Relaxed structures: P-3m1 SnS2(0001) on P63/mmc BaAgSb(0001)

7 cells of SnS2(0001) on 4 of BaAgSb(0001), with [41-50] along [11-20]; the film is strained by −0.1% and −0.1% in the plane and +0.3% along its normal. The learned potential PET-MAD placed the film on the substrate, for up to three pairs of terminations. DFT then relaxed up to 6 Å on each side of the interface, with the rest of the substrate held and the rest of the film rigid, and the same atoms of each slab alone.

The interface (20 Ag, 20 Ba, 56 S, 20 Sb and 28 Sn atoms), relaxed in r2SCAN+rVV10:
144
Lattice="-9.6881 0 0 4.8441 -8.3902 0 0 0 60.48" pbc="T T F"
Ba 2.304 -4.26 7.36
Ba -0.118 -0.065 7.36
Sb -4.843 -5.591 9.147
Sb -7.264 -1.396 9.147
Ag -2.358 -6.955 9.187
Ag -4.78 -2.76 9.187
Ag 2.377 -7.018 9.428
Sb 0.01 -5.586 9.386
Ag -0.045 -2.823 9.428
Sb -2.412 -1.391 9.386
Ba -4.822 -8.376 11.607
Ba -7.244 -4.181 11.607
Ba -2.451 -4.209 11.553
Ba -4.873 -0.013 11.553
Sb -2.422 -6.992 13.894
Sb 2.422 -6.992 13.894
Ag -4.844 -5.593 13.894
Ag 0 -5.593 13.894
Sb -4.844 -2.797 13.894
Sb 0 -2.797 13.894
Ag -7.266 -1.398 13.894
Ag -2.422 -1.398 13.894
Ba -2.422 -4.195 16.196
Ba 2.422 -4.195 16.196
Ba -4.844 0 16.196
Ba 0 0 16.196
Ag -2.422 -6.992 18.498
Ag 2.422 -6.992 18.498
Sb -4.844 -5.593 18.498
Sb 0 -5.593 18.498
Ag -4.844 -2.797 18.498
Ag 0 -2.797 18.498
Sb -7.266 -1.398 18.498
Sb -2.422 -1.398 18.498
Ba -2.422 -4.195 20.8
Ba 2.422 -4.195 20.8
Ba -4.844 0 20.8
Ba 0 0 20.8
Sb -2.422 -6.992 23.102
Sb 2.422 -6.992 23.102
Ag -4.844 -5.593 23.102
Ag 0 -5.593 23.102
Sb -4.844 -2.797 23.102
Sb 0 -2.797 23.102
Ag -7.266 -1.398 23.102
Ag -2.422 -1.398 23.102
Ba 0.018 -8.387 25.442
Ba -2.39 -4.205 25.433
Ba 2.394 -4.195 25.494
Ba 0.004 -0.027 25.49
Sb -4.833 -5.606 27.612
Ag -2.462 -7.009 27.737
Ag -4.889 -2.804 27.67
Sb -7.234 -1.399 27.737
Sb -2.389 -1.426 27.723
Ag 2.436 -6.953 27.805
Sb -0.002 -5.595 27.796
Ag 0.027 -2.767 27.894
Ba -2.655 -4.232 29.943
Ba -4.718 -0.029 29.927
S 1.822 -6.951 32.378
S -4.334 -5.725 32.402
S -7.137 -3.323 32.372
S -3.689 -2.15 32.354
S -0.212 -0.945 32.376
S -1.627 -8.107 32.457
S -0.88 -4.579 32.463
Sn -2.282 -0.55 33.849
Sn -3.732 -7.744 33.926
Sn -6.467 -5.306 33.852
Sn 0.482 -2.917 33.89
Sn -5.789 -1.769 33.92
Sn -0.208 -6.566 33.99
Sn -2.985 -4.177 34.001
S 3.878 -7.316 35.329
S -2.314 -6.183 35.412
S 1.167 -4.927 35.36
S -5.094 -3.752 35.374
S -1.61 -2.518 35.353
S -7.859 -1.341 35.38
S -4.355 -0.201 35.355
S -1.593 -8.143 38.41
S 1.867 -6.944 38.41
S -4.361 -5.745 38.41
S -0.901 -4.547 38.41
S -7.129 -3.348 38.41
S -3.669 -2.15 38.41
S -0.209 -0.951 38.41
Sn -3.67 -7.744 39.876
Sn -0.21 -6.546 39.876
Sn -6.438 -5.347 39.876
Sn -2.978 -4.148 39.876
Sn 0.482 -2.95 39.876
Sn -5.746 -1.751 39.876
Sn -2.286 -0.553 39.876
S 3.942 -7.345 41.34
S -2.287 -6.147 41.34
S 1.173 -4.948 41.34
S -5.055 -3.75 41.34
S -1.595 -2.551 41.34
S -7.823 -1.352 41.34
S -4.363 -0.154 41.34
S -1.593 -8.143 44.355
S 1.867 -6.944 44.355
S -4.361 -5.745 44.355
S -0.901 -4.547 44.355
S -7.129 -3.348 44.355
S -3.669 -2.15 44.355
S -0.209 -0.951 44.355
Sn -3.67 -7.744 45.822
Sn -0.21 -6.546 45.822
Sn -6.438 -5.347 45.822
Sn -2.978 -4.148 45.822
Sn 0.482 -2.95 45.822
Sn -5.746 -1.751 45.822
Sn -2.286 -0.553 45.822
S 3.942 -7.345 47.285
S -2.287 -6.147 47.285
S 1.173 -4.948 47.285
S -5.055 -3.75 47.285
S -1.595 -2.551 47.285
S -7.823 -1.352 47.285
S -4.363 -0.154 47.285
S -1.594 -8.143 50.291
S 1.866 -6.945 50.291
S -4.362 -5.746 50.291
S -0.902 -4.548 50.291
S -7.13 -3.349 50.291
S -3.67 -2.15 50.291
S -0.21 -0.952 50.291
Sn -3.671 -7.743 51.755
Sn -0.211 -6.544 51.755
Sn -6.439 -5.346 51.755
Sn -2.979 -4.147 51.755
Sn 0.481 -2.948 51.755
Sn -5.747 -1.75 51.755
Sn -2.287 -0.551 51.755
S 3.942 -7.345 53.22
S -2.287 -6.146 53.22
S 1.173 -4.947 53.22
S -5.055 -3.749 53.22
S -1.595 -2.55 53.22
S -7.823 -1.352 53.22
S -4.363 -0.153 53.22

The strained slab of P-3m1 SnS2(0001) alone (56 S and 28 Sn atoms), relaxed in r2SCAN+rVV10:
84
Lattice="-9.6881 0 0 4.8441 -8.3902 0 0 0 34.56" pbc="T T F"
S -1.603 -8.148 6.911
S 1.858 -6.949 6.912
S -4.371 -5.75 6.911
S -0.911 -4.552 6.911
S -7.139 -3.353 6.911
S -3.678 -2.155 6.912
S -0.219 -0.956 6.911
Sn -3.678 -7.747 8.375
Sn -0.218 -6.549 8.375
Sn -6.446 -5.35 8.376
Sn -2.986 -4.152 8.376
Sn 0.474 -2.953 8.375
Sn -5.754 -1.755 8.375
Sn -2.293 -0.556 8.376
S 3.934 -7.348 9.84
S -2.295 -6.151 9.839
S 1.164 -4.951 9.839
S -5.062 -3.753 9.84
S -1.602 -2.555 9.84
S -7.831 -1.356 9.839
S -4.371 -0.158 9.84
S -1.605 -8.149 12.84
S 1.856 -6.95 12.84
S -4.372 -5.751 12.84
S -0.913 -4.553 12.84
S -7.141 -3.354 12.84
S -3.681 -2.155 12.84
S -0.22 -0.957 12.84
Sn -3.682 -7.75 14.306
Sn -0.222 -6.552 14.306
Sn -6.45 -5.353 14.306
Sn -2.99 -4.154 14.306
Sn 0.47 -2.956 14.306
Sn -5.758 -1.757 14.306
Sn -2.298 -0.558 14.306
S 3.93 -7.351 15.77
S -2.298 -6.153 15.77
S 1.162 -4.954 15.77
S -5.066 -3.756 15.77
S -1.606 -2.557 15.77
S -7.834 -1.358 15.77
S -4.374 -0.16 15.77
S -1.605 -8.149 18.785
S 1.856 -6.95 18.785
S -4.372 -5.751 18.785
S -0.913 -4.553 18.785
S -7.141 -3.354 18.785
S -3.681 -2.155 18.785
S -0.22 -0.957 18.785
Sn -3.682 -7.75 20.251
Sn -0.222 -6.552 20.251
Sn -6.45 -5.353 20.251
Sn -2.99 -4.154 20.251
Sn 0.47 -2.956 20.251
Sn -5.758 -1.757 20.251
Sn -2.298 -0.558 20.251
S 3.93 -7.351 21.715
S -2.298 -6.153 21.715
S 1.162 -4.954 21.715
S -5.066 -3.756 21.715
S -1.606 -2.557 21.715
S -7.834 -1.358 21.715
S -4.374 -0.16 21.715
S -1.606 -8.149 24.72
S 1.854 -6.951 24.72
S -4.374 -5.752 24.72
S -0.914 -4.553 24.72
S -7.142 -3.355 24.72
S -3.682 -2.156 24.72
S -0.222 -0.958 24.72
Sn -3.682 -7.749 26.185
Sn -0.222 -6.55 26.185
Sn -6.45 -5.351 26.185
Sn -2.99 -4.153 26.185
Sn 0.47 -2.954 26.185
Sn -5.758 -1.756 26.185
Sn -2.298 -0.557 26.185
S 3.93 -7.351 27.649
S -2.298 -6.152 27.649
S 1.162 -4.953 27.649
S -5.066 -3.755 27.649
S -1.606 -2.556 27.649
S -7.834 -1.358 27.649
S -4.374 -0.159 27.649
